Relaxed crystal structures

NbS2I2 (C2/m), relaxed in r2SCAN+D3:
{"group": "C2/m", "cell": {"a": 7.124, "b": 11.699, "c": 7.345, "beta": 108.75}, "sites": [["Nb", "4g", 0, 0.1215, 0], ["S", "4i", 0.1231, 0, 0.2929], ["S", "4i", 0.299, 0, 0.126], ["I", "8j", 0.242, 0.1979, 0.7619]]}

NbS2Cl2 (C2/m), relaxed in r2SCAN+D3:
{"group": "C2/m", "cell": {"a": 6.256, "b": 11.104, "c": 6.665, "beta": 110.93}, "sites": [["Nb", "4g", 0, 0.129, 0], ["S", "4i", 0.1517, 0, 0.326], ["S", "4i", 0.3449, 0, 0.1416], ["Cl", "8j", 0.2231, 0.2074, 0.7691]]}

LiNbS2 (P63/mmc), relaxed in r2SCAN+D3:
{"group": "P6_3/mmc", "cell": {"a": 3.349, "c": 12.741}, "sites": [["Li", "2a", 0, 0, 0], ["Nb", "2b", 0, 0, 0.25], ["S", "4f", "1/3", "2/3", 0.1266]]}

Na3NbS4 (I-43m), relaxed in r2SCAN+D3:
{"group": "I-43m", "cell": {"a": 7.057}, "sites": [["Nb", "2a", 0, 0, 0], ["Na", "6b", 0, 0.5, 0.5], ["S", "8c", 0.187, 0.187, 0.187]]}

K3NbS4 (I-43m), relaxed in r2SCAN+D3:
{"group": "I-43m", "cell": {"a": 7.662}, "sites": [["Nb", "2a", 0, 0, 0], ["K", "6b", 0, 0.5, 0.5], ["S", "8c", 0.1725, 0.1725, 0.1725]]}

KAg2NbS4 (I-42m), relaxed in PBE:
{"group": "I-42m", "cell": {"a": 6.628, "c": 9.497}, "sites": [["Nb", "2a", 0, 0, 0], ["K", "2b", 0, 0, 0.5], ["Ag", "4d", 0, 0.5, 0.25], ["S", "8i", 0.1987, 0.1987, 0.1421]]}

CsNbOS2 (P4mm), relaxed in PBE:
{"group": "P4mm", "cell": {"a": 4.741, "c": 5.878}, "sites": [["Cs", "1a", 0, 0, 0], ["Nb", "1b", 0.5, 0.5, 0.5775], ["O", "1b", 0.5, 0.5, 0.8735], ["S", "2c", 0.5, 0, 0.4707]]}

LaNbN2S (P4mm), relaxed in PBE:
{"group": "P4mm", "cell": {"a": 3.949, "c": 5.826}, "sites": [["La", "1a", 0, 0, 0.31], ["Nb", "1b", 0.5, 0.5, 0.9647], ["S", "1b", 0.5, 0.5, 0.5549], ["N", "2c", 0.5, 0, 0.0636]]}

KLi2NbS4 (I-42m), relaxed in r2SCAN+D3:
{"group": "I-42m", "cell": {"a": 6.65, "c": 8.338}, "sites": [["Nb", "2a", 0, 0, 0], ["K", "2b", 0, 0, 0.5], ["Li", "4d", 0, 0.5, 0.25], ["S", "8i", 0.1978, 0.1978, 0.1581]]}

Li3NbS4 (P-43m), relaxed in r2SCAN+D3:
{"group": "P-43m", "cell": {"a": 5.96}, "sites": [["Nb", "1a", 0, 0, 0], ["Li", "3d", 0.5, 0, 0], ["S", "4e", 0.2201, 0.2201, 0.2201]]}

Na3NbSeS3 (R3m), relaxed in r2SCAN+D3:
{"group": "R3m", "cell": {"a": 9.728, "c": 6.667}, "sites": [["Nb", "3a", 0, 0, 0], ["Se", "3a", 0, 0, 0.3702], ["S", "9b", 0.1253, -0.1253, -0.1237], ["Na", "9b", 0.1804, -0.1804, 0.2893]]}

Rb3NbS4 (I-43m), relaxed in r2SCAN+D3:
{"group": "I-43m", "cell": {"a": 7.979}, "sites": [["Nb", "2a", 0, 0, 0], ["Rb", "6b", 0, 0.5, 0.5], ["S", "8c", 0.1656, 0.1656, 0.1656]]}
